Relaxed crystal structures

LiYB4 (Cmmm), relaxed in PBE:
{"group": "Cmmm", "cell": {"a": 7.24, "b": 9.341, "c": 3.607}, "sites": [["Y", "4i", 0, 0.3026, 0], ["Li", "4g", 0.17, 0, 0], ["B", "4h", 0.3763, 0, 0.5], ["B", "8q", 0.2226, 0.1588, 0.5], ["B", "4j", 0, 0.0916, 0.5]]}

LiY2B6 (P2/m), relaxed in r2SCAN:
{"group": "P2/m", "cell": {"a": 5.847, "b": 3.718, "c": 9.149, "beta": 99.07}, "sites": [["Li", "2m", 0.1553, 0, 0.1], ["Y", "2m", 0.6714, 0, 0.1939], ["Y", "2m", 0.2298, 0, 0.4157], ["B", "2n", 0.8989, 0.5, 0.0597], ["B", "2n", 0.3764, 0.5, 0.0414], ["B", "2n", 0.0249, 0.5, 0.241], ["B", "2n", 0.3474, 0.5, 0.2354], ["B", "2n", 0.5633, 0.5, 0.4011], ["B", "2n", 0.8933, 0.5, 0.4045]]}

LiY2B6 (P6/mmm), relaxed in r2SCAN:
{"group": "P6/mmm", "cell": {"a": 5.514, "c": 3.846}, "sites": [["Li", "1a", 0, 0, 0], ["Y", "2c", "1/3", "2/3", 0], ["B", "6k", 0.3285, 0, 0.5]]}

LiY2B6 (P4/mbm), relaxed in PBE:
{"group": "P4/mbm", "cell": {"a": 7.286, "c": 3.655}, "sites": [["Y", "4g", 0.1823, 0.6823, 0], ["Li", "2a", 0, 0, 0], ["B", "4h", 0.4069, 0.9069, 0.5], ["B", "8j", 0.0388, 0.1707, 0.5]]}

LiY2B6 (Pmma), relaxed in r2SCAN:
{"group": "Pmma", "cell": {"a": 6.173, "b": 3.734, "c": 8.553}, "sites": [["Li", "2e", 0.25, 0, 0.2122], ["Y", "2e", 0.25, 0, 0.8735], ["Y", "2c", 0, 0, 0.5], ["B", "4j", 0.0903, 0.5, 0.0811], ["B", "4j", 0.0115, 0.5, 0.2799], ["B", "2f", 0.25, 0.5, 0.3932], ["B", "2f", 0.25, 0.5, 0.6318]]}

YCuB4 (Cmmm), relaxed in PBE:
{"group": "Cmmm", "cell": {"a": 7.288, "b": 9.363, "c": 3.523}, "sites": [["Y", "4i", 0, 0.301, 0], ["Cu", "4g", 0.1781, 0, 0], ["B", "4h", 0.3759, 0, 0.5], ["B", "8q", 0.2226, 0.1578, 0.5], ["B", "4j", 0, 0.0921, 0.5]]}

YZnB4 (Cmmm), relaxed in PBE:
{"group": "Cmmm", "cell": {"a": 7.364, "b": 9.428, "c": 3.573}, "sites": [["Y", "4i", 0, 0.3007, 0], ["Zn", "4g", 0.1837, 0, 0], ["B", "4h", 0.3803, 0, 0.5], ["B", "8q", 0.222, 0.16, 0.5], ["B", "4j", 0, 0.0916, 0.5]]}

Y2BeB3 (P6/mmm), relaxed in r2SCAN:
{"group": "P6/mmm", "cell": {"a": 6.869, "c": 3.871}, "sites": [["Y", "1a", 0, 0, 0], ["Y", "3f", 0.5, 0, 0], ["Be", "2d", "1/3", "2/3", 0.5], ["B", "6m", 0.1549, 0.3098, 0.5]]}

Y3BeB5 (P-62m), relaxed in r2SCAN:
{"group": "P-62m", "cell": {"a": 5.874, "c": 3.864}, "sites": [["Y", "3f", 0.6606, 0, 0], ["Be", "1b", 0, 0, 0.5], ["B", "2d", "1/3", "2/3", 0.5], ["B", "3g", 0.3528, 0, 0.5]]}

YRhB4 (Cmmm), relaxed in r2SCAN:
{"group": "Cmmm", "cell": {"a": 7.355, "b": 9.364, "c": 3.55}, "sites": [["Y", "4i", 0, 0.2979, 0], ["Rh", "4g", 0.1888, 0, 0], ["B", "4h", 0.3775, 0, 0.5], ["B", "8q", 0.2213, 0.1578, 0.5], ["B", "4j", 0, 0.0912, 0.5]]}

YPdB4 (Cmmm), relaxed in PBE:
{"group": "Cmmm", "cell": {"a": 7.392, "b": 9.405, "c": 3.645}, "sites": [["Y", "4i", 0, 0.2985, 0], ["Pd", "4g", 0.1872, 0, 0], ["B", "4h", 0.3784, 0, 0.5], ["B", "8q", 0.2229, 0.1575, 0.5], ["B", "4j", 0, 0.0935, 0.5]]}
